Relaxed structures: Fe3Ti on amorphous ZrO2

The learned potential PET-MAD made the oxide and the electrode by melting and quenching. DFT then relaxed the atoms toward forces of 0.1 eV/Å.

A periodic stack of oxide and electrode (Fe68O84Ti23Zr42), relaxed in r2SCAN:
217
Lattice="10.5 0 0 0 10.5 0 0 0 24.6238" pbc="T T T"
Zr 2.089 8.126 0.024
Zr 9.659 0.325 0.207
Zr 2.216 2.752 0.178
Zr 7.485 2.951 0.386
Zr 9.796 5.645 0.464
O 0.745 9.588 0.495
O 3.381 4.27 0.727
O 3.704 6.756 0.812
O 0.986 6.642 0.888
O 0.789 4.109 1.033
O 5.909 9.678 0.968
O 0.689 1.58 1.065
O 6.322 7.119 1.143
O 3.26 9.292 1.194
O 3.377 1.435 1.307
O 6.045 4.39 1.387
O 5.97 1.763 1.453
O 8.684 4.275 1.629
O 8.582 9.471 1.588
O 8.605 1.562 1.666
O 9.047 6.739 2.018
Zr 1.903 0.128 2.134
Zr 2.337 5.389 2.139
Zr 4.726 8.143 2.093
Zr 7.077 0.165 2.459
Zr 10.235 2.831 2.552
Zr 7.239 5.9 2.609
O 0.722 9.157 2.964
Zr 5.35 3.068 3.096
Zr 9.403 8.358 3.227
O 2.885 7.073 3.312
O 0.766 4.493 3.442
O 3.82 4.573 3.369
O 1.2 1.66 3.481
O 5.518 6.875 3.482
O 5.559 9.529 3.498
O 6.711 1.632 3.845
O 2.944 9.992 3.785
O 6.679 4.378 3.929
O 7.892 7.227 4.119
O 8.146 9.814 4.196
O 9.33 2.174 4.353
O 4.217 2.16 4.535
O 0.201 7.158 4.455
Zr 1.835 8.461 4.676
Zr 4.191 6.105 4.901
Zr 6.466 8.35 5.07
Zr 4.217 0.213 5.186
Zr 0.347 5.315 5.265
Zr 0.484 1.371 5.412
O 0.529 9.873 5.412
Zr 7.848 1.047 5.501
O 4.102 8.2 5.501
O 2.366 5.419 5.685
O 8.968 5.15 5.919
O 6.087 6.493 5.853
O 6.173 10.335 5.874
Zr 3.035 3.274 6.042
O 4.756 4.458 6.068
Zr 6.998 4.587 6.093
O 2.515 1.148 6.184
O 0.865 3.312 6.195
O 6.932 2.565 6.451
O 9.465 1.161 6.863
Fe 1.717 9.863 7.008
Ti 3.616 8.379 7.494
Fe 6.609 6.769 7.621
Fe 5.54 0.188 7.664
Fe 1.956 5.896 7.66
Ti 9.029 6.099 7.685
Fe 0.641 7.984 7.912
Ti 4.436 5.149 8.032
Ti 3.303 0.933 8.084
Ti 5.78 2.514 8.146
Fe 8.415 2.409 8.15
Ti 0.648 3.676 8.188
Ti 10.141 0.177 8.548
Fe 6.35 8.823 8.479
Fe 3.164 3.317 8.609
Fe 6.737 4.655 8.828
Fe 8.752 8.517 8.943
Fe 7.666 0.392 9.251
Fe 1.964 9.671 9.314
Fe 8.956 4.344 9.429
Fe 0.16 6.23 9.49
Fe 5.109 6.859 9.624
Fe 2.458 7.19 9.701
Fe 1.722 1.91 9.833
Fe 7.603 6.597 9.804
Fe 4.191 8.969 9.991
Ti 5.459 0.567 10.2
Fe 7.128 2.624 10.301
Fe 0.188 8.438 10.397
Ti 2.342 4.654 10.458
Ti 9.834 2.289 10.613
Fe 4.104 2.575 10.653
Fe 5.357 4.696 10.738
Fe 6.802 8.899 10.685
Fe 0.775 0.132 11.2
Fe 3.136 0.437 11.179
Fe 10.478 4.649 11.232
Ti 8.873 10.081 11.333
Fe 8.952 7.239 11.603
Fe 2.251 8.762 11.646
Fe 7.975 4.703 11.769
Fe 6.286 6.955 11.814
Fe 1.107 6.663 11.92
Ti 3.773 6.526 12.009
Fe 6.529 0.432 12.345
Fe 1.79 2.317 12.322
Fe 5.991 2.938 12.379
Fe 8.205 2.072 12.523
Ti 4.641 9.221 12.537
Fe 3.755 3.871 12.651
Fe 7.353 8.713 13.009
Fe 10.33 0.954 13.119
Fe 9.999 3.396 13.123
Fe 5.762 5.216 13.164
Ti 4.226 1.331 13.391
Fe 1.588 4.58 13.35
Fe 9.884 5.813 13.428
Ti 10.437 8.612 13.364
Fe 2.013 10.422 13.687
Fe 2.735 7.897 13.832
Fe 8.34 0.036 13.95
Ti 7.757 6.636 14.07
Fe 7.682 4.066 14.198
Fe 5.196 7.475 14.169
Fe 6.679 1.733 14.434
Fe 3.633 5.43 14.531
Fe 5.246 3.516 14.699
Fe 6.055 9.928 14.69
Fe 0.841 2.291 14.831
Fe 1.293 6.395 14.821
Fe 3.04 2.89 14.9
Fe 8.942 2.115 14.951
Fe 9.845 4.401 15.353
Fe 3.874 9.489 15.416
Fe 8.361 8.772 15.519
Fe 10.242 10.418 15.453
Fe 5.899 5.721 15.595
Fe 1.59 8.812 15.725
Fe 4.809 1.387 15.975
Ti 10.11 7.234 16.178
Ti 1.666 4.366 16.298
Ti 3.397 7.107 16.361
Ti 7.584 0.513 16.513
Ti 1.996 0.69 16.457
Fe 8.121 5.704 16.457
Ti 7.059 3.398 16.618
Ti 6.33 7.999 16.561
Fe 4.458 4.362 16.839
Fe 10.041 1.849 16.956
Fe 3.229 2.481 17.367
Fe 9.334 9.874 17.645
O 6.733 1.673 17.843
O 10.077 6.66 18.014
O 7.93 4.681 18.192
O 1.237 4.382 18.252
O 3.106 7.252 18.325
O 2.65 0.81 18.418
O 6.742 7.565 18.417
O 9.715 2.837 18.632
Zr 3.238 9.301 18.619
O 4.753 5.043 18.674
Zr 9.867 4.889 19.026
O 5.146 10.154 18.986
Zr 4.981 1.75 19.101
Zr 2.819 5.354 19.125
Zr 1.18 2.238 19.174
Zr 6.487 5.689 19.21
Zr 8.164 1.784 19.477
O 3.169 3.042 19.461
Zr 10.37 7.96 19.548
O 1.297 9.361 19.493
O 8.736 9.103 19.575
O 6.479 3.056 19.791
Zr 6.603 8.987 19.879
O 1.147 6.36 20.165
O 8.957 6.221 20.399
O 9.881 0.985 20.545
O 5.276 7.601 20.534
O 7.259 0.336 20.709
O 0.403 3.863 20.685
O 3.371 9.348 20.765
O 1.766 1.541 21.143
O 3.052 4.947 21.131
O 4.862 1.933 21.22
O 6.6 5.225 21.19
O 8.406 2.927 21.399
Zr 1.564 10.024 21.504
O 10.49 8.629 21.622
Zr 3.231 2.951 21.674
Zr 8.89 9.943 21.71
Zr 6.399 3.245 21.896
O 7.584 8.24 21.863
Zr 1.288 5.531 21.988
Zr 10.225 2.463 22.143
Zr 8.071 6.17 22.249
Zr 4.196 8.122 22.169
O 0.012 0.468 22.886
O 4.676 4.062 22.934
O 2.541 6.855 22.938
O 1.531 3.551 22.976
O 9.974 5.38 22.988
O 2.576 9.348 23.108
O 5.265 9.555 23.168
O 5.652 6.944 23.264
O 3.347 1.688 23.423
O 6.328 1.905 23.591
O 7.234 4.527 23.617
O 8.158 10.069 23.642
O 9.2 2.4 23.957
O 8.456 7.056 24.093
Zr 6.926 8.451 24.135
Zr 4.86 0.752 24.422
Zr 5.069 5.337 24.435

A periodic stack of oxide and electrode (Fe68O84Ti23Zr42), relaxed in r2SCAN:
217
Lattice="10.5 0 0 0 10.5 0 0 0 24.586" pbc="T T T"
Zr 6.73 8.119 -0.001
Zr 3.945 3.121 0.177
Zr 8.055 1.382 0.327
Zr 7.503 5.004 0.291
O 0.552 4.988 0.449
Zr 4.118 10.165 0.373
O 7.552 9.852 0.791
O 6.138 6.274 0.903
Zr 10.453 6.717 1.018
O 2.093 2.693 1.063
O 7.126 3.166 1.089
O 4.992 8.52 1.224
O 2.155 10.255 1.214
O 9.96 2.1 1.29
O 2.267 7.366 1.368
O 4.279 4.557 1.543
O 10.37 9.121 1.465
O 4.808 1.152 1.635
Zr 4.148 6.804 2.033
O 8.79 5.019 2.076
O 8.336 7.543 2.304
O 7.892 1.139 2.54
Zr 1.109 1.915 2.61
Zr 8.496 9.48 2.565
Zr 1.619 8.813 2.747
Zr 8.282 3.163 2.886
O 0.325 6.949 3.133
Zr 5.794 0.793 3.436
O 2.824 5.571 3.425
O 3.561 8.432 3.378
Zr 4.223 4.084 3.541
O 6.137 2.928 3.625
O 6.722 9.529 3.641
O 1.228 0.229 3.716
O 2.663 2.743 3.672
O 5.35 5.909 3.671
O 10.194 2.899 3.804
Zr 8.836 6.288 3.88
O 9.304 9.47 4.448
O 4.123 0.542 4.628
O 8.139 4.359 4.609
Zr 1.678 6.299 4.879
O 1.505 8.474 4.913
O 7.631 7.331 5.108
O 6.85 1.02 5.288
O 10.187 5.769 5.348
Zr 3.56 9.138 5.401
O 4.419 3.427 5.54
Zr 5.729 6.685 5.503
Zr 2.811 1.991 5.644
O 3.608 6.946 5.593
Zr 0.331 10.198 5.649
Zr 7.555 9.558 5.737
Zr 6.676 3.004 5.77
Zr 10.078 3.693 5.773
O 1.681 4.317 5.817
O 5.547 8.766 5.879
O 0.722 1.797 6.091
O 9.079 0.264 6.6
O 2.42 10.48 6.578
O 6.064 5.046 6.679
O 8.457 2.926 6.776
Ti 4.567 3.684 7.506
Fe 3.264 6.957 7.493
Fe 0.376 7.546 7.511
Ti 1.639 4.91 7.685
Fe 5.378 8.496 7.819
Fe 3.597 1.105 8.059
Ti 8.413 1.398 8.112
Fe 9.727 9.63 8.075
Ti 0.877 1.621 8.174
Ti 2.145 9.328 8.328
Fe 5.953 1.709 8.351
Ti 5.929 6.041 8.451
Fe 8.246 7.782 8.618
Fe 7.011 9.891 8.778
Fe 10.42 3.606 8.941
Fe 7.99 3.84 8.854
Fe 2.64 3.028 8.98
Fe 9.934 5.968 9.226
Fe 3.637 5.307 9.381
Fe 1.8 6.964 9.442
Fe 5.57 3.867 9.731
Fe 4.081 7.59 9.698
Ti 4.723 9.958 9.808
Fe 10.421 8.281 9.861
Fe 0.306 0.164 10.225
Fe 7.676 5.836 10.192
Fe 2.533 0.854 10.264
Fe 4.697 1.813 10.307
Fe 1.448 4.833 10.305
Fe 6.448 7.939 10.278
Fe 9.193 2.085 10.483
Ti 8.501 9.797 10.635
Fe 6.92 1.378 10.676
Fe 2.238 9.002 10.888
Fe 0.957 2.508 11.051
Fe 7.29 3.644 11.152
Ti 9.684 4.529 11.345
Ti 3.327 3.542 11.362
Ti 5.407 5.802 11.515
Fe 2.954 6.39 11.684
Fe 0.644 6.806 11.748
Fe 8.741 7.332 11.747
Fe 4.488 8.335 11.89
Fe 6.386 9.699 11.853
Fe 10.446 9.141 12.121
Ti 4.079 0.45 12.407
Fe 9.483 0.831 12.512
Fe 1.461 0.565 12.564
Fe 1.525 4.546 12.691
Ti 5.527 3.07 12.844
Fe 7.717 5.291 12.891
Fe 6.613 7.476 13.02
Fe 8.414 3.006 13.06
Fe 6.924 0.992 13.204
Ti 2.261 8.617 13.308
Fe 0.251 2.779 13.491
Fe 3.743 4.832 13.503
Fe 2.76 2.363 13.715
Fe 4.372 7.052 13.844
Fe 10.236 7.649 14.009
Ti 10.12 5.28 14.11
Ti 8.076 9.291 14.068
Fe 1.972 6.407 14.237
Fe 5.151 9.383 14.222
Fe 5.955 5.3 14.417
Fe 0.021 9.966 14.383
Fe 4.747 1.288 14.743
Fe 8.858 1.474 14.831
Fe 2.791 10.457 14.841
Fe 6.56 2.756 15.005
Fe 7.979 6.667 15.011
Fe 0.976 1.386 15.21
Fe 1.987 4.087 15.218
Fe 8.258 4.14 15.165
Fe 4.322 3.548 15.363
Fe 6.742 0.369 15.711
Fe 3.402 8.055 15.817
Fe 3.849 5.774 15.994
Fe 1.286 8.868 15.965
Ti 5.823 7.627 16.115
Ti 10.376 3.26 16.184
Fe 9.678 7.783 16.331
Fe 2.893 1.884 16.544
Fe 7.807 9.005 16.643
Ti 1.179 6.088 16.679
Ti 9.587 0.123 16.797
Ti 4.322 10.11 16.804
Fe 7.991 2.38 16.877
Ti 6.026 4.775 16.928
Fe 5.368 2.122 17.085
Ti 8.816 5.346 17.111
O 0.109 4.435 17.725
O 6.423 8.413 18.069
O 0.309 0.342 18.307
O 9.737 6.749 18.277
O 2.392 2.311 18.379
O 5.199 3.755 18.38
Zr 3.21 4.327 18.445
O 7.345 5.426 18.45
Zr 6.867 0.124 18.512
O 1.959 6.13 18.509
O 8.432 1.557 18.611
O 4.062 9.686 18.734
Zr 3.475 7.601 18.917
Zr 0.122 2.29 19.083
Zr 7.825 7.417 19.178
Zr 7.188 3.267 19.255
Zr 3.789 1.093 19.433
O 5.811 1.683 19.681
Zr 0.122 5.55 19.671
O 9.288 3.803 19.837
O 1.458 3.964 19.909
O 1.832 8.281 19.926
Zr 0.386 9.672 19.939
O 3.818 5.46 20.172
O 9.264 8.466 20.359
O 2.041 0.498 20.471
O 7.088 9.998 20.543
O 6.409 7.138 20.6
O 9.978 0.96 20.71
O 6.283 4.116 20.893
O 9.034 6.009 21.047
O 4.038 8.072 21.004
O 3.594 2.682 21.095
O 7.774 2.265 21.255
O 4.592 0.345 21.403
O 1.055 6.327 21.397
Zr 2.319 4.556 21.705
Zr 5.724 8.975 21.712
Zr 5.375 5.74 21.806
Zr 8.464 0.348 21.892
Zr 5.663 2.248 21.904
Zr 8.704 4.035 21.913
Zr 2.31 7.825 22.056
O 0.394 9.184 22.066
Zr 2.705 1.148 22.281
O 0.265 3.972 22.266
Zr 9.476 7.56 22.343
O 3.297 6.09 22.665
O 7.898 8.782 22.703
O 7.325 5.161 22.898
O 5.705 7.268 23.047
O 6.951 1.229 23.229
O 5.081 3.857 23.205
O 2.473 3.351 23.319
O 2.705 9.568 23.291
O 1.142 1.208 23.503
O 5.531 9.597 23.625
O 9.384 0.292 23.747
O 4.209 1.385 23.698
O 8.897 3.206 23.805
O 0.581 7.679 23.841
Zr 0.494 3.169 24.215
Zr 0.714 9.829 24.21
O 8.709 6.792 24.342

A periodic stack of oxide and electrode (Fe68O84Ti23Zr42), relaxed in r2SCAN:
217
Lattice="10.5 0 0 0 10.5 0 0 0 24.6592" pbc="T T T"
Zr 6.626 6.154 0.015
Zr 8.508 9.02 0.11
O 9.223 4.007 0.16
Zr 8.113 2.231 0.259
Zr 1.914 5.404 0.32
O 0.704 0.763 0.365
Zr 3.956 8.246 0.427
O 6.19 1.517 0.697
Zr 2.242 2.158 0.679
O 8.607 0.362 1.029
O 6.836 4.189 0.993
O 4.822 6.305 0.959
O 6.747 8.644 1.233
O 8.162 6.469 1.312
Zr 5.245 3.23 1.637
O 2.535 7.026 1.571
O 3.837 1.181 1.734
O 2.412 3.983 1.747
O 0.304 5.735 1.723
O 9.595 8.697 1.94
Zr 5.769 10.442 2.013
Zr 10.305 0.273 2.215
O 8.758 2.607 2.226
Zr 9.023 4.76 2.174
O 4.184 9.107 2.339
O 1.376 1.678 2.59
O 1.373 9.436 2.738
Zr 0.72 7.396 2.906
Zr 7.73 7.857 2.947
Zr 4.149 6.242 2.989
O 6.039 1.946 3.067
O 6.204 6.556 3.221
Zr 2.893 0.236 3.337
O 4.606 4.29 3.294
O 7.165 9.838 3.394
O 10.278 3.861 3.745
O 9.336 6.764 3.701
Zr 1.747 3.736 3.762
O 2.182 5.872 3.753
O 9.72 0.832 4.022
O 7.636 4.361 3.955
O 3.122 2.272 4.232
Zr 8.582 2.566 4.319
O 4.679 0.114 4.515
Zr 5.051 2.501 4.741
O 4.389 6.601 4.996
O 0.856 7.629 5.018
O 7.296 7.842 5.11
O 1.907 0.069 5.168
Zr 6.553 5.766 5.15
Zr 6.841 9.854 5.426
O 6.982 1.549 5.505
O 9.026 9.607 5.672
O 1.959 4.368 5.765
Zr 2.476 6.454 5.805
O 5.536 4.147 5.869
Zr 9.446 7.534 5.867
Zr 0.09 0.484 5.97
O 9.78 2.383 6.03
O 8.336 5.794 6.186
Zr 3.468 10.376 6.492
O 4.408 1.851 6.603
O 2.988 8.295 6.724
O 5.42 9.61 6.972
Ti 6.178 1.25 7.496
Ti 1.632 4.139 7.632
Fe 8.671 10.075 7.559
Ti 4.914 4.098 7.712
Ti 9.273 2.396 7.909
Fe 3.189 2.111 8.112
Ti 8.339 5.795 8.082
Ti 1.47 8.467 8.072
Ti 4.448 8.036 8.152
Fe 0.496 6.25 8.346
Fe 6.778 9.345 8.589
Fe 6.011 6.025 8.669
Fe 9.367 8.136 8.709
Fe 2.091 0.143 8.761
Fe 3.329 5.761 8.761
Fe 10.323 0.227 9.003
Fe 4.672 0.03 9.171
Fe 7.559 1.28 9.315
Fe 7.434 3.694 9.333
Fe 9.862 4.159 9.281
Fe 1.07 2.349 9.469
Fe 5.34 2.408 9.607
Fe 3.172 3.697 9.897
Fe 7.335 7.541 9.943
Fe 2.109 7.068 10.167
Fe 5.293 4.543 10.389
Fe 9.666 6.295 10.361
Fe 3.278 1.435 10.476
Fe 1.18 4.785 10.534
Fe 9.367 2.027 10.592
Fe 0.367 8.765 10.555
Ti 3.019 9.234 10.577
Ti 8.485 9.967 10.602
Ti 4.973 6.873 10.68
Fe 5.651 9.122 10.87
Fe 7.412 5.523 11.146
Fe 1.076 0.502 11.228
Fe 6.071 0.832 11.185
Fe 9.449 4.131 11.733
Fe 8.806 7.919 11.84
Ti 7.049 3.051 11.982
Ti 3.016 5.511 11.996
Fe 2.124 2.839 12.137
Fe 4.511 2.863 12.11
Fe 0.718 6.902 12.108
Fe 3.702 0.35 12.398
Fe 10.482 2.157 12.71
Fe 5.326 5.144 12.675
Fe 8.348 1.138 12.845
Fe 6.615 7.188 12.838
Fe 1.887 8.903 12.836
Fe 7.157 9.516 12.752
Ti 4.256 8.293 12.983
Fe 9.08 6.03 13.168
Ti 10.01 9.764 13.204
Fe 0.934 4.846 13.272
Fe 5.822 0.869 13.514
Fe 1.653 0.722 13.629
Fe 7.293 4.758 13.873
Fe 3.583 2.041 14.206
Ti 9.473 3.633 14.335
Fe 3.286 4.42 14.323
Fe 5.506 3.315 14.382
Fe 2.334 6.749 14.353
Fe 0.141 7.423 14.356
Fe 8.318 8.084 14.359
Fe 4.78 6.452 14.569
Fe 1.403 2.949 14.68
Fe 3.694 10.23 14.731
Fe 7.537 2.199 14.819
Fe 7.942 10.397 15.045
Fe 10.143 1.023 15.091
Ti 5.863 8.96 15.082
Fe 1.499 9.424 15.232
Fe 7.026 6.451 15.468
Fe 5.399 1.186 15.707
Fe 1.09 5.072 15.808
Fe 3.512 8.156 15.91
Ti 9.367 6.084 15.958
Fe 9.773 9.03 15.962
Fe 2.212 1.223 16.084
Fe 5.466 4.813 16.103
Ti 7.616 3.904 16.436
Fe 3.228 5.751 16.566
Ti 0.192 2.714 16.872
Ti 3.72 3.034 16.868
Ti 1.295 7.543 16.902
Fe 5.342 7.213 16.991
Ti 7.747 8.471 16.994
Fe 0.55 0.01 17.19
Ti 3.662 10.298 17.385
Zr 6.513 1.326 17.907
O 8.035 2.777 17.974
O 3.113 4.603 18.224
O 7.538 10.075 18.214
O 4.894 2.626 18.621
Zr 5.159 4.825 18.684
O 5.148 0.001 18.841
O 0.349 3.157 18.815
O 5.242 6.802 18.835
O 1.377 7.289 18.849
Zr 1.206 5.199 18.878
O 7.906 7.788 18.889
O 0.478 10.007 19.019
O 9.581 5.324 19.3
O 2.841 0.192 19.383
Zr 5.907 8.644 19.373
Zr 9.055 9.579 19.5
Zr 8.909 3.423 19.633
Zr 1.066 1.428 19.881
O 7.055 4.723 19.875
Zr 2.027 8.886 20.022
O 9.349 1.197 20.197
Zr 4.421 1.363 20.283
O 2.735 2.522 20.28
O 6.577 1.964 20.423
Zr 8.145 6.462 20.408
O 3.979 8.379 20.431
O 9.651 8.036 20.744
O 2.028 5.327 20.786
O 4.571 4.938 20.91
O 7.433 9.789 20.863
O 6.394 7.402 21.097
O 1.226 10.408 21.413
O 0.639 3.06 21.49
O 8.399 3.363 21.581
Zr 6.223 3.799 21.676
Zr 3.821 6.665 21.671
O 1.902 7.73 21.738
Zr 7.96 1.165 21.83
O 5.07 0.125 21.91
O 9.289 5.727 21.934
O 4.45 2.679 22.03
Zr 2.593 3.764 21.963
Zr 0.075 7.265 22.407
Zr 6.235 8.947 22.503
Zr 9.976 3.942 22.94
O 6.6 5.137 23.016
O 6.73 2.314 23.125
O 3.098 5.511 23.244
O 9.339 1.845 23.312
O 4.84 7.569 23.257
Zr 1.324 10.232 23.406
O 7.555 10.277 23.383
O 7.579 7.669 23.544
O 2.829 1.085 23.594
O 10.166 8.876 23.558
Zr 4.905 1.308 23.666
O 0.427 5.825 23.725
O 1.478 3.521 23.904
O 2.333 8.762 24.175
O 5.03 9.906 24.518
O 4.141 3.05 24.632

A periodic stack of oxide and electrode (Fe68O84Ti23Zr42), relaxed in r2SCAN:
217
Lattice="10.5 0 0 0 10.5 0 0 0 24.7782" pbc="T T T"
O 4.317 2.402 0.083
Zr 8.657 8.909 0.326
O 2.372 0.394 0.458
Zr 3.537 7.232 0.528
Zr 9.634 4.003 0.556
Zr 6.695 5.609 0.561
O 4.713 8.977 0.614
O 0.952 2.686 0.705
O 8.28 2.278 0.784
O 1.741 8.181 0.99
Zr 6.213 2.255 1.179
O 0.538 5.182 1.19
O 10.307 10.378 1.17
O 7.172 7.708 1.278
O 2.984 4.088 1.59
O 4.995 6.249 1.593
O 9.695 7.734 1.652
O 7.718 10.176 1.799
O 5.089 0.769 1.978
O 5.987 4.105 1.955
O 8.233 5.234 1.982
Zr 1.675 9.868 2.107
Zr 5.905 9.35 2.306
Zr 0.865 6.695 2.369
Zr 9.166 1.174 2.48
O 2.967 6.881 2.621
Zr 1.457 3.136 2.684
O 9.725 3.201 2.67
Zr 4.116 5 2.98
O 0.879 1.095 3.127
Zr 8.228 7.199 3.067
O 7.225 2.078 3.229
O 3.588 9.636 3.214
O 3.309 2.544 3.479
Zr 7.493 4.093 3.554
O 1.727 4.941 3.584
O 6.164 7.913 3.698
O 1.144 8.675 3.762
O 10.115 6.433 3.951
Zr 4.2 0.992 4.241
O 5.565 4.171 4.311
O 8.645 8.665 4.305
O 9.099 0.859 4.445
O 6.096 10.433 4.373
O 7.695 5.831 4.517
Zr 3.117 7.919 4.484
O 4.03 6.124 4.763
Zr 0.561 0.857 5.279
O 0.372 2.93 5.264
O 2.623 0.562 5.41
Zr 7.35 1.43 5.386
Zr 0.88 4.884 5.453
Zr 10.131 7.931 5.519
Zr 6.515 8.701 5.602
O 1.679 7.052 5.688
O 2.744 4.032 5.827
O 4.384 8.774 5.85
O 5.189 2.075 5.87
O 7.839 3.486 5.856
Zr 4.64 4.616 6.06
O 10.449 9.736 6.34
O 9.942 6.023 6.496
O 8.102 7.695 6.493
O 7.626 10.252 6.5
Zr 7.89 5.585 6.596
O 5.91 6.17 6.691
Fe 2.779 1.565 7.105
Fe 0.344 2.429 7.331
Fe 2.253 6.62 7.496
Fe 2.162 4.122 7.625
Ti 3.632 9.195 7.627
Ti 9.272 10.46 7.831
Ti 5.24 2.153 7.882
Ti 8.436 3.088 7.915
Fe 6.516 0.003 8.064
Fe 7.729 7.934 8.345
Ti 10.461 6.224 8.428
Fe 1.262 8.573 8.592
Fe 1.57 0.371 8.726
Ti 5.74 6.338 8.655
Fe 4.157 4.34 8.835
Fe 10.452 3.91 9.127
Fe 5.383 8.885 9.24
Fe 4.128 0.498 9.26
Fe 7.347 1.747 9.428
Ti 2.261 2.536 9.427
Fe 8.27 5.613 9.357
Fe 3.513 7.142 9.377
Fe 9.937 1.593 9.554
Fe 9.516 8.506 9.635
Fe 6.423 3.979 9.668
Fe 2.056 5.336 9.662
Fe 2.899 9.168 10.43
Ti 7.715 10.127 10.369
Fe 4.697 2.481 10.46
Fe 7.226 7.884 10.56
Fe 8.514 3.497 10.827
Fe 0.849 7.616 10.754
Fe 0.433 10.258 10.754
Fe 4.561 5.203 10.979
Fe 0.233 5.154 11.148
Fe 4.976 7.578 11.205
Fe 9.099 6.756 11.396
Fe 2.534 0.945 11.484
Fe 2.732 3.772 11.483
Fe 6.634 1.792 11.673
Ti 0.441 2.731 11.71
Ti 6.966 5.667 11.698
Ti 2.664 6.544 11.886
Ti 5.006 10.242 11.862
Fe 9.049 1.287 11.962
Fe 5.781 3.779 12.536
Ti 9.407 9.146 12.491
Fe 1.73 9.043 12.563
Fe 4.141 2.149 12.713
Fe 6.718 8.142 12.861
Fe 9.144 4.596 12.987
Fe 0.763 0.681 13.147
Fe 3.898 8.501 13.231
Fe 7.348 10.487 13.151
Fe 1.176 4.705 13.295
Fe 5.038 6.383 13.334
Ti 0.184 6.939 13.284
Fe 3.605 4.586 13.54
Fe 2.151 2.575 13.812
Ti 7.736 2.548 13.914
Fe 8.213 6.566 14.069
Fe 5.626 1.319 14.202
Ti 3.183 0.284 14.299
Fe 9.391 0.528 14.437
Fe 10.31 2.914 14.402
Fe 2.442 6.624 14.379
Fe 6.482 4.92 14.618
Fe 5.634 9.472 14.617
Fe 8.155 8.81 14.87
Ti 0.843 9.14 14.919
Fe 4.721 3.284 15.063
Fe 10.275 5.519 15.198
Fe 5.981 7.297 15.337
Fe 7.324 0.47 15.602
Fe 2.05 4.416 15.596
Fe 3.636 8.232 15.604
Fe 0.939 1.313 15.723
Fe 8.485 4.205 15.658
Fe 4.172 5.632 15.863
Fe 9.702 7.682 16.18
Fe 8.991 2.012 16.44
Ti 6.487 2.901 16.547
Ti 3.033 2.491 16.577
Ti 1.434 6.848 16.601
Fe 2.444 10.11 16.55
Ti 4.893 0.335 16.711
Ti 7.76 6.241 16.733
Fe 0.185 3.746 16.857
Ti 9.565 10.074 16.936
Fe 6.803 8.892 17.009
Fe 7.199 0.738 17.833
Zr 3.713 7.903 18.129
O 3.796 10.07 18.253
O 2.902 2.739 18.498
O 1.84 6.933 18.543
O 0.092 10.458 18.468
O 7.46 5.767 18.597
O 5.799 8.119 18.57
O 0.432 4.401 18.654
Zr 2.525 4.749 18.72
O 4.248 5.963 18.73
Zr 2.014 0.822 18.915
Zr 9.069 4.69 19.297
O 8.147 2.837 19.354
Zr 0.315 8.1 19.565
O 7.143 0.541 19.731
Zr 9.239 0.979 19.724
Zr 5.429 9.907 19.759
Zr 5.979 6.421 19.857
Zr 6.063 2.447 19.969
O 1.809 9.596 20
O 0.605 1.881 20.203
O 5.604 4.353 20.212
O 4.552 1.165 20.252
O 9.703 6.557 20.256
O 9.411 9.354 20.367
O 2.167 4.566 20.731
O 4.145 8.591 20.651
O 6.674 8.668 21.087
O 9.43 4.143 21.25
O 1.508 7.447 21.351
O 4.717 6.34 21.542
O 7.329 5.907 21.59
O 8.618 0.97 21.696
Zr 0.748 3.351 21.654
O 6.58 2.699 21.918
Zr 2.491 9.192 21.853
Zr 8.396 9.431 22.097
Zr 2.656 5.97 22.298
Zr 9.368 6.028 22.338
Zr 5.793 4.614 22.387
Zr 5.393 8.139 22.642
O 3.862 4.186 22.753
O 0.736 5.136 22.831
O 4.297 10.044 22.772
O 1.061 10.206 22.786
O 1.817 2.312 23.048
O 9.404 7.968 23.119
O 3.315 7.791 23.232
Zr 7.858 1.949 23.331
O 9.796 2.729 23.523
O 7.026 8.872 23.632
O 5.626 6.406 23.842
O 8.977 0.094 23.885
Zr 0.502 0.97 24.146
O 6.633 3.816 24.211
O 8.653 5.433 24.18
O 6.326 0.99 24.295
Zr 2.781 3.57 24.427
O 2.738 5.666 24.366
Zr 4.317 0.369 24.562
